Relaxed structures: Fm-3m RbF(100) on I-42m Cu2CdSnS4(001)

2 cells of RbF(100) on 1 of Cu2CdSnS4(001), with [010] along [100]; the film is strained by −0.5% and −0.5% in the plane and +0.5% along its normal. The learned potential PET-MAD placed the film on the substrate, for up to three pairs of terminations. DFT then relaxed up to 6 Å on each side of the interface, with the rest of the substrate held and the rest of the film rigid, and the same atoms of each slab alone.

The interface (5 Cd, 10 Cu, 14 F, 14 Rb, 20 S and 5 Sn atoms), relaxed in r2SCAN+rVV10:
68
Lattice="5.559 0 0 0 5.559 0 0 0 60.48" pbc="T T F"
Cu 0.001 2.786 7.927
S 4.006 1.345 8.006
S 1.565 4.215 8.006
Cd 0.002 0 9.512
Sn 2.784 2.78 9.541
S 1.438 1.434 11.068
S 4.131 4.121 11.067
Cu 0.003 2.775 12.243
Cu 2.784 5.553 12.239
S 4.217 1.342 13.44
S 1.342 4.217 13.44
Sn 0 0 14.96
Cd 2.78 2.78 14.96
S 1.342 1.342 16.479
S 4.217 4.217 16.479
Cu 2.78 0 17.674
Cu 0 2.78 17.674
S 4.122 1.437 18.868
S 1.437 4.122 18.868
Cd 0 0 20.388
Sn 2.78 2.78 20.388
S 1.437 1.437 21.907
S 4.122 4.122 21.907
Cu 2.78 0 23.102
Cu 0 2.78 23.102
S 4.217 1.342 24.296
S 1.342 4.217 24.296
Sn 0 0 25.816
Cd 2.78 2.78 25.816
S 1.342 1.342 27.336
S 4.217 4.217 27.336
Cu 0 2.779 28.521
Cu 2.779 5.558 28.528
S 4.128 1.436 29.714
S 1.426 4.126 29.714
Cd 5.557 0.003 31.249
Sn 2.777 2.782 31.22
S 1.543 1.361 32.764
S 4.009 4.205 32.763
Cu 5.555 2.783 33.295
F 5.548 2.784 35.462
Rb 5.541 0.006 35.653
Rb 2.768 2.783 35.672
F 2.761 0.004 35.937
F 5.54 0.006 38.489
F 2.763 2.784 38.51
Rb 5.542 2.785 38.457
Rb 2.761 0.005 38.563
F 2.76 0 41.31
Rb 5.539 0 41.31
Rb 2.76 2.78 41.31
F 5.539 2.78 41.31
Rb 2.76 0 44.117
F 5.539 0 44.117
F 2.76 2.78 44.117
Rb 5.539 2.78 44.117
F 2.76 0 46.924
Rb 5.539 0 46.924
Rb 2.76 2.78 46.924
F 5.539 2.78 46.924
Rb 2.767 0.008 49.726
Rb 5.547 2.788 49.726
F 5.54 0.006 49.759
F 2.761 2.785 49.759
F 2.757 0 52.487
Rb 5.537 0.001 52.543
Rb 2.758 2.781 52.543
F 5.536 2.78 52.487

The strained slab of Fm-3m RbF(100) alone (14 F and 14 Rb atoms), relaxed in r2SCAN+rVV10:
28
Lattice="5.559 0 0 0 5.559 0 0 0 30.24" pbc="T T F"
Rb 2.756 2.778 6.693
F 5.534 2.778 6.749
F 2.755 5.557 6.749
Rb 5.535 5.558 6.693
F 2.755 2.779 9.483
Rb 5.536 2.778 9.513
Rb 2.756 5.558 9.513
F 5.534 5.558 9.483
Rb 2.757 2.778 12.314
F 5.537 2.778 12.314
F 2.757 5.557 12.314
Rb 5.537 5.557 12.314
F 2.757 2.778 15.121
Rb 5.537 2.778 15.121
Rb 2.757 5.557 15.121
F 5.537 5.557 15.121
Rb 2.757 2.778 17.928
F 5.537 2.778 17.928
F 2.757 5.557 17.928
Rb 5.537 5.557 17.928
Rb 2.765 0.006 20.731
Rb 5.545 2.785 20.731
F 5.538 0.003 20.763
F 2.759 2.783 20.763
Rb 2.756 2.778 23.547
F 5.534 2.777 23.492
F 2.755 5.557 23.492
Rb 5.535 5.558 23.547
